Relaxed crystal structures

Li2MgSiTe4 (I-42m), relaxed in HSE06:
{"group": "I-42m", "cell": {"a": 6.193, "c": 12.593}, "sites": [["Li", "4d", 0, 0.5, 0.25], ["Mg", "2a", 0, 0, 0], ["Si", "2b", 0, 0, 0.5], ["Te", "8i", 0.2281, 0.2281, 0.3781]]}

Li2BaSnTe4 (I-42m), relaxed in HSE06:
{"group": "I-42m", "cell": {"a": 7.71, "c": 9.074}, "sites": [["Li", "4d", 0, 0.5, 0.25], ["Ba", "2a", 0, 0, 0], ["Sn", "2b", 0, 0, 0.5], ["Te", "8i", 0.205, 0.205, 0.3247]]}

Li2SrSnTe4 (I-42m), relaxed in HSE06:
{"group": "I-42m", "cell": {"a": 7.632, "c": 8.804}, "sites": [["Li", "4d", 0, 0.5, 0.25], ["Sr", "2a", 0, 0, 0], ["Sn", "2b", 0, 0, 0.5], ["Te", "8i", 0.2082, 0.2082, 0.3218]]}
